Relaxed structures from a DFT study of these cases:
- tetrakis(tert-butoxo)hafnium adsorbed on a full inhibitor layer of butanethiol (bound by BuSH + OH* → C4H9S* + H2O; 3.3 per nm²) on amorphous HfO2 with 6.7 OH per nm²
- the reaction O-H* + Hf(OtBu)4 → O-Hf(OtBu)3* + tBuOH (Hf(OtBu)4 = tetrakis(tert-butoxo)hafnium) at a full inhibitor layer of butanethiol (bound by BuSH + OH* → C4H9S* + H2O; 3.3 per nm²) on amorphous HfO2 with 6.7 OH per nm²
- the reaction [C4H9S]* + Hf(OtBu)4 → OtBu* + [C4H9S]Hf(OtBu)3 (Hf(OtBu)4 = tetrakis(tert-butoxo)hafnium) at a full inhibitor layer of butanethiol (bound by BuSH + OH* → C4H9S* + H2O; 3.3 per nm²) on amorphous HfO2 with 6.7 OH per nm²
- tetrakis(tert-butoxo)hafnium adsorbed on a full inhibitor layer of butanethiol (bound by BuSH + OH* → C4H9S* + H2O; 3.3 per nm²), less one molecule per cell, on amorphous HfO2 with 6.7 OH per nm²
- the reaction O-H* + Hf(OtBu)4 → O-Hf(OtBu)3* + tBuOH (Hf(OtBu)4 = tetrakis(tert-butoxo)hafnium) at a full inhibitor layer of butanethiol (bound by BuSH + OH* → C4H9S* + H2O; 3.3 per nm²), less one molecule per cell, on amorphous HfO2 with 6.7 OH per nm²
- the reaction [C4H9S]* + Hf(OtBu)4 → OtBu* + [C4H9S]Hf(OtBu)3 (Hf(OtBu)4 = tetrakis(tert-butoxo)hafnium) at a full inhibitor layer of butanethiol (bound by BuSH + OH* → C4H9S* + H2O; 3.3 per nm²), less one molecule per cell, on amorphous HfO2 with 6.7 OH per nm²

They can include metastable forms and reference structures, such as a clean host or a free molecule. Learned potentials proposed many of the starting structures, and made any amorphous part.

A slab (C32H82Hf29O63S4), relaxed in r2SCAN+rVV10 with the first 49 atoms held:
210
Lattice="11.0452 0 0 -0.3012 10.8186 0 0 0 35" pbc="T T F"
H 3.936 6.808 6
O 4.147 7.473 6.655
H 0.503 1.544 7.021
H 2.618 3.776 7.005
O 1.034 0.885 7.479
O 1.971 3.436 7.627
H 6.892 8.544 7.691
O 1.544 9.102 7.87
O 9.528 8.735 8.066
Hf 3.057 7.979 8.209
H 4.377 10.627 8.22
O 2.018 6.307 8.3
O 4.565 9.685 8.312
O 6.901 8.257 8.61
Hf -0.088 9.996 8.559
O 10.165 4.413 8.75
Hf 2.333 1.742 8.914
O 4.261 1.958 8.916
Hf 1.026 4.792 8.981
H 6.879 6.044 8.958
O 9.872 0.572 9.287
O 6.962 5.309 9.578
O 7.571 2.533 9.751
Hf 8.725 8.243 9.782
O 1.72 0.124 9.932
Hf 5.617 9.168 10.042
O 1.548 3.061 10.13
Hf 8.717 4.309 10.109
O 3.958 7.954 10.117
Hf 5.618 2.347 10.356
O 9.403 6.454 10.389
O 10.53 9.066 10.431
O 5.564 0.263 10.567
Hf 8.797 1.012 10.78
O 7.66 9.826 10.836
O 0.983 5.385 10.872
O 5.046 4.194 10.951
O 6.887 7.56 10.973
O 9.74 2.813 11.216
Hf 6.206 5.764 11.69
O 1.466 8.172 11.661
Hf 0.733 10.249 11.7
Hf -0.152 6.857 11.828
Hf 0.517 3.438 11.92
O 7.726 4.499 11.956
O 4.279 2.079 12.061
O 6.846 1.814 12.203
Hf 3.387 7.977 12.179
O 5.192 9.052 12.168
O 9.966 0.188 12.262
O 1.004 1.499 12.357
O 4.18 6.153 12.359
O 10.277 5.032 12.607
O 2.802 10.184 12.589
Hf 5.129 0.316 12.681
Hf 7.378 8.717 12.736
Hf 4.023 3.963 12.801
O 9.398 8.119 12.799
O 2.038 4.137 13.181
O 6.819 6.873 13.398
O 6.661 10.449 13.542
Hf 7.383 3.183 13.591
O 5.777 4.389 13.609
O 0.425 9.896 13.713
O 0.399 6.842 13.909
Hf 10.774 1.072 13.993
O 8.838 1.794 14.29
O -0.03 3.142 14.252
O 3.037 8.067 14.274
O 3.784 2.763 14.517
O 4.419 0.148 14.644
Hf 10.274 5.124 14.59
Hf 10.133 8.612 14.745
Hf 2.223 10.08 14.748
O 8.271 4.743 14.821
O 7.895 8.709 14.918
O 6.462 1.919 15.032
O 1.57 1.168 15.055
Hf 1.932 3.319 15.133
Hf 7.875 0.253 15.161
H 4.872 7.516 15.161
Hf 7.5 6.669 15.27
O 3.297 5.227 15.41
Hf 1.88 6.818 15.417
O 9.574 10.536 15.355
O 9.516 6.832 15.597
O 5.462 7.096 15.815
O 0.91 8.592 15.831
O 0.815 5.018 15.85
Hf 4.628 1.705 15.986
H 6.32 3.612 16.573
O 5.367 3.633 16.72
O 2.898 2.712 16.923
Hf 4.534 5.54 16.912
H 8.02 3.9 17.106
O 2.979 7.016 17.212
S 3.052 10.448 17.234
S 6.741 0.521 17.43
H 1.25 0.743 17.383
H 10.073 2.849 17.657
H 2.996 3.284 17.716
S 7.046 6.008 17.748
H 3.006 7.864 17.68
H 5.548 9.136 17.779
H 9.91 5.337 17.922
C 1.868 0.235 18.123
C 7.952 4.449 18.051
H 0.612 9.129 18.207
H 10.221 0.078 18.4
C 6.202 9.782 18.368
H 0.994 4.18 18.524
H 7.178 9.298 18.455
C 9.355 4.655 18.577
C 10.074 3.313 18.655
H 7.363 3.855 18.75
H 2.238 0.99 18.817
C 0.77 9.992 18.86
H 5.456 3.106 18.989
H 0.994 2.526 19.127
C 0.452 3.468 19.147
S 3.751 4.823 19.191
H 9.509 2.627 19.298
C 10.462 10.562 19.293
H 9.376 8.686 19.491
H 9.321 5.13 19.563
H 4.675 10.627 19.607
H 1.325 9.642 19.736
C 5.6 10.053 19.735
C 4.852 3.492 19.811
H 1.185 5.94 19.845
H 10.928 0.641 19.9
H 0.314 7.481 19.926
H 4.678 8.108 19.871
H 4.207 2.676 20.146
C 9.603 9.581 20.081
H 0.48 3.842 20.173
H 2.068 7.423 20.194
H 6.281 10.683 20.32
C 1.125 6.897 20.359
H 8.652 10.037 20.371
C 5.3 8.764 20.493
H 7.225 2.441 20.614
H 6.332 4.821 20.621
H 6.233 8.215 20.665
H 1.929 1.04 21.015
C 5.737 3.962 20.954
H 10.112 9.252 20.991
H 2.492 2.652 21.499
C 6.657 2.854 21.458
H 10.486 5.109 21.643
H 9.786 6.734 21.718
H 3.61 9.483 21.653
C 2.406 1.61 21.816
H 6.051 2.025 21.843
H 5.111 4.328 21.776
C 4.595 9.035 21.815
C 0.899 6.704 21.851
H 3.408 1.205 21.978
H 2.005 4.847 21.987
H 10.72 1.58 22.071
C 10.573 6.089 22.115
H 8.249 4.15 22.155
H 2.974 6.29 22.282
H 4.446 8.116 22.385
H 5.179 9.722 22.435
C 7.617 3.342 22.534
C 1.998 5.835 22.454
O 0.944 7.977 22.473
H 0.243 3.153 22.667
H 7.929 8.234 22.652
C 0.189 2.086 22.893
H 8.272 2.542 22.884
H 8.069 10.703 23.035
C 1.582 1.495 23.091
H 10.41 5.968 23.19
O 1.444 0.125 23.4
H 7.071 3.73 23.398
H 1.842 5.725 23.53
C 7.718 8.077 23.713
H 10.642 1.956 23.801
H 6.634 8.067 23.852
Hf 0.585 9.186 23.929
H 2.446 3.246 24.032
H 8.117 7.104 24.005
C 7.847 10.55 24.095
C 2.299 2.186 24.247
H 6.766 10.631 24.24
O 9.757 9.145 24.349
H 3.274 1.724 24.41
C 8.358 9.184 24.545
H 8.633 0.524 24.668
H 3.793 7.317 24.713
H 3.912 9.816 24.882
H 1.713 2.095 25.165
O 1.618 8.62 25.457
C 3.554 7.259 25.777
H 2.932 6.377 25.943
C 3.665 9.755 25.946
C 8.076 8.967 26.028
C 2.811 8.519 26.214
H 7.001 8.984 26.222
H 3.12 10.658 26.225
H 4.484 7.141 26.338
H 8.472 8.001 26.348
H 4.595 9.721 26.518
H 8.551 9.749 26.622
C 2.426 8.436 27.687
H 1.786 7.569 27.857
H 1.878 9.332 27.983
H 3.312 8.345 28.319

A slab (C32H82Hf29O63S4), relaxed in r2SCAN+rVV10 with the first 49 atoms held:
210
Lattice="11.0452 0 0 -0.3012 10.8186 0 0 0 35" pbc="T T F"
H 3.936 6.808 6
O 4.147 7.473 6.655
H 0.503 1.544 7.021
H 2.618 3.776 7.005
O 1.034 0.885 7.479
O 1.971 3.436 7.627
H 6.892 8.544 7.691
O 1.544 9.102 7.87
O 9.528 8.735 8.066
Hf 3.057 7.979 8.209
H 4.377 10.627 8.22
O 2.018 6.307 8.3
O 4.565 9.685 8.312
O 6.901 8.257 8.61
Hf -0.088 9.996 8.559
O 10.165 4.413 8.75
Hf 2.333 1.742 8.914
O 4.261 1.958 8.916
Hf 1.026 4.792 8.981
H 6.879 6.044 8.958
O 9.872 0.572 9.287
O 6.962 5.309 9.578
O 7.571 2.533 9.751
Hf 8.725 8.243 9.782
O 1.72 0.124 9.932
Hf 5.617 9.168 10.042
O 1.548 3.061 10.13
Hf 8.717 4.309 10.109
O 3.958 7.954 10.117
Hf 5.618 2.347 10.356
O 9.403 6.454 10.389
O 10.53 9.066 10.431
O 5.564 0.263 10.567
Hf 8.797 1.012 10.78
O 7.66 9.826 10.836
O 0.983 5.385 10.872
O 5.046 4.194 10.951
O 6.887 7.56 10.973
O 9.74 2.813 11.216
Hf 6.206 5.764 11.69
O 1.466 8.172 11.661
Hf 0.733 10.249 11.7
Hf -0.152 6.857 11.828
Hf 0.517 3.438 11.92
O 7.726 4.499 11.956
O 4.279 2.079 12.061
O 6.846 1.814 12.203
Hf 3.387 7.977 12.179
O 5.192 9.052 12.168
O 9.965 0.189 12.263
O 1.004 1.499 12.359
O 4.176 6.15 12.358
O 10.28 5.031 12.605
O 2.801 10.183 12.589
Hf 5.129 0.315 12.68
Hf 7.377 8.718 12.736
Hf 4.022 3.962 12.804
O 9.396 8.115 12.8
O 2.037 4.135 13.187
O 6.814 6.875 13.396
O 6.659 10.45 13.543
Hf 7.379 3.183 13.594
O 5.774 4.39 13.614
O 0.424 9.895 13.711
O 0.403 6.842 13.905
Hf 10.775 1.072 13.995
O 8.836 1.797 14.29
O -0.029 3.14 14.259
O 3.043 8.065 14.27
O 3.782 2.764 14.53
O 4.42 0.151 14.64
Hf 10.282 5.126 14.587
Hf 10.134 8.613 14.744
Hf 2.225 10.078 14.744
O 8.279 4.749 14.798
O 7.897 8.708 14.915
O 6.458 1.928 15.045
O 1.572 1.16 15.06
Hf 1.929 3.315 15.145
Hf 7.875 0.257 15.16
H 4.888 7.535 15.195
Hf 7.507 6.666 15.263
O 3.301 5.215 15.426
Hf 1.888 6.818 15.412
O 9.574 10.536 15.354
O 9.522 6.832 15.596
O 5.479 7.097 15.836
O 0.914 8.592 15.825
O 0.819 5.021 15.852
Hf 4.619 1.698 15.994
H 6.288 3.577 16.655
O 5.333 3.602 16.786
O 2.862 2.685 16.945
Hf 4.541 5.54 16.919
H 8.093 3.876 16.967
O 3 7.04 17.186
S 3.094 10.414 17.223
H 1.206 0.523 17.434
S 6.735 0.486 17.42
H 10.286 2.826 17.571
H 3.062 7.899 17.633
H 2.97 3.26 17.731
S 7.091 5.931 17.718
H 5.574 9.077 17.71
C 7.975 4.344 17.95
H 9.958 5.198 18.06
C 1.888 0.066 18.153
H 0.933 8.839 18.216
H 7.243 9.221 18.28
C 6.26 9.698 18.288
H 10.001 10.338 18.287
C 10.02 3.101 18.602
H 7.334 3.705 18.559
C 9.339 4.469 18.595
H 2.196 0.844 18.852
H 9.304 2.339 18.934
C 0.922 9.717 18.868
H 5.368 3.182 19.199
H 0.944 3.815 19.168
S 3.691 4.938 19.206
H 9.879 7.958 19.212
C 10.511 10.035 19.21
H 0.684 2.099 19.475
C 0.205 3.076 19.487
H 9.23 4.839 19.62
C 5.759 9.883 19.709
H 4.771 10.357 19.68
C 9.79 8.852 19.839
H 1.48 9.458 19.777
H 10.762 0.077 19.887
H 5.023 7.861 19.91
C 4.871 3.76 19.981
H 8.727 9.059 19.97
H 6.424 10.571 20.243
H 6.373 5.265 20.314
H -0.068 3.3 20.522
H 6.667 8.082 20.46
C 5.677 8.554 20.455
H 7.494 3.043 20.585
H 4.27 3.06 20.568
H 1.325 6.972 20.707
H 10.204 8.618 20.822
C 5.889 4.458 20.875
H 0.994 5.251 20.876
H 2.386 1.122 21.144
H 10.764 6.432 21.233
C 0.789 6.231 21.303
C 6.951 3.505 21.419
H 5.365 4.942 21.707
H 8.215 10.265 21.739
H 8.424 5.043 21.842
H 2.219 2.725 21.885
H 6.468 2.679 21.948
C 5.175 8.725 21.882
H 4.143 9.085 21.907
H 9.215 1.056 21.979
C 2.057 1.655 22.039
H 4.661 0.864 22.158
H 0.984 1.482 22.164
H 3.321 6.538 22.214
C 7.936 4.204 22.346
C 8.595 0.281 22.437
H 5.214 7.783 22.432
H 5.786 9.449 22.425
H 2.866 4.865 22.546
H 7.596 0.69 22.607
H 8.718 3.523 22.69
C 1.248 6.292 22.753
C 2.718 5.901 22.862
H 4.555 2.402 23.042
C 4.316 1.336 23.081
H 7.429 4.604 23.229
O 1.109 7.624 23.213
C 2.816 1.134 23.256
H 0.428 4.353 23.278
O 2.262 10.56 23.367
O 10.218 10.14 23.458
C 0.382 5.388 23.627
H 10.387 5.719 23.593
H 8.063 8.647 23.644
C 8.918 10.625 23.744
H 4.857 0.888 23.918
H 3.065 6.01 23.893
Hf 0.857 9.362 23.979
H 9.929 1.773 24.288
C 8.105 9.483 24.346
C 2.338 1.831 24.528
H 2.522 2.907 24.482
H 7.084 9.797 24.573
C 9.338 0.966 24.729
H 1.264 1.677 24.666
H 0.724 5.42 24.664
H 8.354 1.364 24.987
H 8.576 9.138 25.27
H 2.859 1.424 25.397
H 9.832 0.633 25.645
O 0.881 9.279 25.893
H 1.455 6.862 26.792
H 10.783 7.21 27.058
H 3.168 8.686 27.064
C 1.031 8.928 27.253
C 0.75 7.435 27.399
H 2.661 10.315 27.535
C 2.461 9.252 27.673
H 10.059 9.533 27.728
H 0.223 10.813 27.927
C 0.031 9.747 28.063
H 0.847 7.115 28.438
H 2.628 9 28.722
H 0.103 9.513 29.126

A slab (C32H82Hf29O63S4), relaxed in r2SCAN+rVV10 with the first 49 atoms held:
210
Lattice="11.0452 0 0 -0.3012 10.8186 0 0 0 35" pbc="T T F"
H 3.936 6.808 6
O 4.147 7.473 6.655
H 0.503 1.544 7.021
H 2.618 3.776 7.005
O 1.034 0.885 7.479
O 1.971 3.436 7.627
H 6.892 8.544 7.691
O 1.544 9.102 7.87
O 9.528 8.735 8.066
Hf 3.057 7.979 8.209
H 4.377 10.627 8.22
O 2.018 6.307 8.3
O 4.565 9.685 8.312
O 6.901 8.257 8.61
Hf -0.088 9.996 8.559
O 10.165 4.413 8.75
Hf 2.333 1.742 8.914
O 4.261 1.958 8.916
Hf 1.026 4.792 8.981
H 6.879 6.044 8.958
O 9.872 0.572 9.287
O 6.962 5.309 9.578
O 7.571 2.533 9.751
Hf 8.725 8.243 9.782
O 1.72 0.124 9.932
Hf 5.617 9.168 10.042
O 1.548 3.061 10.13
Hf 8.717 4.309 10.109
O 3.958 7.954 10.117
Hf 5.618 2.347 10.356
O 9.403 6.454 10.389
O 10.53 9.066 10.431
O 5.564 0.263 10.567
Hf 8.797 1.012 10.78
O 7.66 9.826 10.836
O 0.983 5.385 10.872
O 5.046 4.194 10.951
O 6.887 7.56 10.973
O 9.74 2.813 11.216
Hf 6.206 5.764 11.69
O 1.466 8.172 11.661
Hf 0.733 10.249 11.7
Hf -0.152 6.857 11.828
Hf 0.517 3.438 11.92
O 7.726 4.499 11.956
O 4.279 2.079 12.061
O 6.846 1.814 12.203
Hf 3.387 7.977 12.179
O 5.192 9.052 12.168
O 9.964 0.187 12.264
O 1.002 1.499 12.356
O 4.176 6.149 12.358
O 10.278 5.031 12.604
O 2.802 10.184 12.59
Hf 5.132 0.317 12.681
Hf 7.375 8.718 12.737
Hf 4.023 3.961 12.804
O 9.395 8.115 12.799
O 2.039 4.132 13.187
O 6.813 6.873 13.398
O 6.661 10.451 13.543
Hf 7.378 3.182 13.598
O 5.774 4.39 13.615
O 0.425 9.896 13.711
O 0.401 6.844 13.902
Hf 10.773 1.071 13.992
O 8.835 1.795 14.293
O -0.031 3.14 14.257
O 3.048 8.066 14.268
O 3.785 2.766 14.534
O 4.423 0.15 14.644
Hf 10.281 5.125 14.584
Hf 10.133 8.612 14.739
Hf 2.228 10.079 14.741
O 8.278 4.744 14.809
O 7.894 8.706 14.915
O 6.456 1.923 15.044
O 1.571 1.163 15.05
Hf 1.927 3.313 15.143
Hf 7.872 0.256 15.164
H 4.884 7.522 15.197
Hf 7.504 6.661 15.265
O 3.307 5.211 15.424
Hf 1.891 6.818 15.406
O 9.573 10.535 15.354
O 9.519 6.833 15.591
O 0.826 5.028 15.837
O 5.475 7.084 15.838
O 0.914 8.587 15.818
Hf 4.616 1.7 15.997
H 6.307 3.571 16.722
O 5.347 3.594 16.808
O 2.862 2.688 16.943
Hf 4.536 5.527 16.921
H 8.1 3.859 17.104
O 3.001 7.033 17.183
S 3.061 10.422 17.222
H 1.062 0.278 17.323
S 6.74 0.501 17.436
H 10.449 3.136 17.404
H 3.062 7.89 17.634
H 2.958 3.258 17.735
H 9.918 5.534 17.733
S 7.081 5.96 17.733
H 5.639 9.067 17.687
C 8.083 4.453 18.026
C 1.479 10.79 18.087
H 1.017 8.711 18.189
C 6.261 9.715 18.308
C 10.41 3.552 18.422
C 9.513 4.787 18.422
H 7.257 9.27 18.375
H 9.979 10.181 18.495
H 1.958 0.831 18.733
H 0.388 3.866 18.659
H 7.575 3.875 18.8
H 9.976 7.702 18.876
C 0.971 9.578 18.852
H 8.997 2.033 19.098
H 5.356 3.182 19.197
S 3.648 4.908 19.197
C 10.565 9.738 19.31
H 10.682 1.652 19.409
C 9.959 2.466 19.387
H 9.513 5.248 19.415
H 4.674 10.385 19.579
H 4.91 7.855 19.705
C 9.954 8.404 19.715
H 1.616 9.369 19.714
C 5.643 9.884 19.685
C 4.832 3.737 19.978
H 8.911 8.508 20.027
H 10.511 10.441 20.149
H 6.387 5.178 20.344
H 6.276 10.539 20.294
H 9.862 2.862 20.404
C 5.449 8.537 20.376
H 4.232 3.02 20.542
H 10.513 7.954 20.54
H 1.066 5.751 20.584
H 6.425 8.068 20.551
H 2.657 1.243 20.702
H 7.265 2.822 20.759
C 5.825 4.422 20.904
H 0.974 1.483 21.202
H 10.503 5.826 21.337
C 2.014 1.679 21.469
H 2.17 2.76 21.48
C 6.789 3.425 21.543
H 0.437 4.356 21.48
C 0.476 5.449 21.45
H 3.673 9.059 21.509
H 8.579 10.18 21.634
H 5.284 4.966 21.687
C 4.676 8.661 21.68
H 8.434 4.817 21.773
H 3.106 5.793 22.033
H 6.227 2.718 22.163
H 4.567 7.692 22.173
H 4.431 0.81 22.39
C 7.856 4.116 22.382
H 8.521 7.766 22.403
H 5.176 9.339 22.378
O 1.124 7.423 22.615
C 8.223 10.512 22.611
H 7.139 10.641 22.561
C 1.085 6.006 22.729
O 1.77 10.473 22.704
H 8.976 0.663 22.832
C 2.328 1.045 22.817
H 8.557 3.4 22.819
C 2.518 5.519 22.91
H 2.556 4.433 23.024
C 3.799 1.234 23.173
H 7.406 4.687 23.198
H 6.992 8.107 23.233
H 4.041 2.295 23.281
C 8.078 8.108 23.342
Hf 0.839 9.043 23.631
H 0.38 1.487 23.651
C 8.6 9.499 23.69
H 2.96 5.979 23.798
H 10.257 6.043 23.802
O 10.012 9.436 23.763
C 1.433 1.628 23.91
C 0.217 5.634 23.931
H 1.618 2.695 24.047
H 0.13 4.55 24.037
H 4.026 0.728 24.115
H 8.347 7.402 24.13
H 1.629 1.127 24.863
H 0.647 6.038 24.851
H 6.983 10.006 25.045
C 8.074 9.948 25.05
H 8.776 0.114 25.302
O 1.551 8.849 25.401
H 8.382 9.241 25.823
H 3.618 7.662 26.479
H 2.199 6.62 26.678
H 3.38 10.178 26.727
C 1.773 8.737 26.792
C 2.683 7.534 27.028
H 2.094 0.058 27.096
H -0.064 7.643 27.108
H -0.226 9.399 27.266
C 2.447 10.02 27.272
C 0.423 8.547 27.479
H 2.913 7.419 28.089
H 2.671 9.97 28.339
H 0.542 8.459 28.561

A slab (C16H46Hf28O59S4), relaxed in r2SCAN+rVV10 with the first 49 atoms held:
153
Lattice="11.0452 0 0 -0.3012 10.8186 0 0 0 30" pbc="T T F"
H 3.936 6.808 6
O 4.147 7.473 6.655
H 0.503 1.544 7.021
H 2.618 3.776 7.005
O 1.034 0.885 7.479
O 1.971 3.436 7.627
H 6.892 8.544 7.691
O 1.544 9.102 7.87
O 9.528 8.735 8.066
Hf 3.057 7.979 8.209
H 4.377 10.627 8.22
O 2.018 6.307 8.3
O 4.565 9.685 8.312
O 6.901 8.257 8.61
Hf -0.088 9.996 8.559
O 10.165 4.413 8.75
Hf 2.333 1.742 8.914
O 4.261 1.958 8.916
Hf 1.026 4.792 8.981
H 6.879 6.044 8.958
O 9.872 0.572 9.287
O 6.962 5.309 9.578
O 7.571 2.533 9.751
Hf 8.725 8.243 9.782
O 1.72 0.124 9.932
Hf 5.617 9.168 10.042
O 1.548 3.061 10.13
Hf 8.717 4.309 10.109
O 3.958 7.954 10.117
Hf 5.618 2.347 10.356
O 9.403 6.454 10.389
O 10.53 9.066 10.431
O 5.564 0.263 10.567
Hf 8.797 1.012 10.78
O 7.66 9.826 10.836
O 0.983 5.385 10.872
O 5.046 4.194 10.951
O 6.887 7.56 10.973
O 9.74 2.813 11.216
Hf 6.206 5.764 11.69
O 1.466 8.172 11.661
Hf 0.733 10.249 11.7
Hf -0.152 6.857 11.828
Hf 0.517 3.438 11.92
O 7.726 4.499 11.956
O 4.279 2.079 12.061
O 6.846 1.814 12.203
Hf 3.387 7.977 12.179
O 5.192 9.052 12.168
O 9.965 0.19 12.262
O 1.002 1.498 12.357
O 4.176 6.15 12.357
O 10.278 5.03 12.604
O 2.801 10.186 12.592
Hf 5.13 0.316 12.683
Hf 7.373 8.716 12.738
Hf 4.024 3.962 12.802
O 9.391 8.112 12.798
O 2.04 4.132 13.184
O 6.816 6.871 13.401
O 6.657 10.449 13.545
Hf 7.377 3.184 13.599
O 5.774 4.392 13.615
O 0.423 9.895 13.709
O 0.399 6.844 13.899
Hf 10.772 1.07 13.992
O 8.835 1.796 14.291
O -0.03 3.139 14.254
O 3.047 8.066 14.264
O 3.788 2.765 14.534
O 4.421 0.149 14.65
Hf 10.282 5.124 14.583
Hf 10.13 8.611 14.735
Hf 2.222 10.082 14.745
O 8.28 4.742 14.813
O 7.893 8.703 14.916
O 6.455 1.929 15.044
O 1.569 1.157 15.056
Hf 1.927 3.308 15.14
Hf 7.875 0.258 15.161
H 4.894 7.524 15.21
Hf 7.504 6.656 15.27
O 3.313 5.21 15.425
Hf 1.895 6.818 15.4
O 9.572 10.534 15.351
O 9.52 6.832 15.591
O 0.831 5.026 15.832
O 5.483 7.08 15.848
O 0.915 8.589 15.812
Hf 4.624 1.705 15.998
H 6.296 3.574 16.837
O 2.848 2.672 16.935
O 5.332 3.589 16.852
Hf 4.522 5.53 16.93
H 8.116 3.838 17.153
O 3.015 7.073 17.157
S 3.099 10.42 17.227
S 6.777 0.507 17.441
H 10.421 3.095 17.48
H 1.189 0.469 17.552
H 3.091 7.95 17.567
H 2.916 3.284 17.701
H 9.911 5.548 17.711
S 7.08 5.943 17.75
H 5.62 9.093 17.651
C 8.102 4.449 18.064
H 0.893 8.799 18.062
C 1.603 10.804 18.221
H 7.278 9.212 18.259
C 6.296 9.693 18.262
C 9.534 4.815 18.431
C 10.464 3.603 18.456
H 0.445 3.967 18.564
C 1.014 9.548 18.846
H 10.059 10.333 18.783
H 7.612 3.878 18.856
H 2.202 0.718 18.975
H 9.835 7.863 19.01
S 3.452 4.937 19.128
H 4.858 2.957 19.15
H 9.188 2.109 19.409
H 9.542 5.31 19.408
C 10.697 9.792 19.492
H 10.914 1.826 19.603
C 10.151 2.604 19.561
H 4.652 7.981 19.618
H 1.711 9.133 19.585
C 5.758 9.825 19.675
H 4.865 10.46 19.659
C 4.418 3.593 19.922
C 10.017 8.488 19.89
H 6.281 7.806 20.226
H 6.129 4.832 20.305
C 5.403 8.461 20.258
H 6.499 10.332 20.305
H 9.054 8.664 20.376
H -0.241 10.444 20.366
H 3.7 2.989 20.484
H 10.127 3.1 20.534
H 6.798 2.419 20.567
H 10.64 7.912 20.579
C 5.505 4.114 20.849
C 6.371 2.987 21.403
H 5.048 4.677 21.67
C 4.867 8.555 21.679
H 3.978 9.192 21.723
H 8.13 4.201 21.757
H 5.743 2.28 21.956
H 4.59 7.569 22.057
C 7.488 3.504 22.3
H 5.613 8.982 22.355
H 8.117 2.694 22.672
H 7.082 4.036 23.164
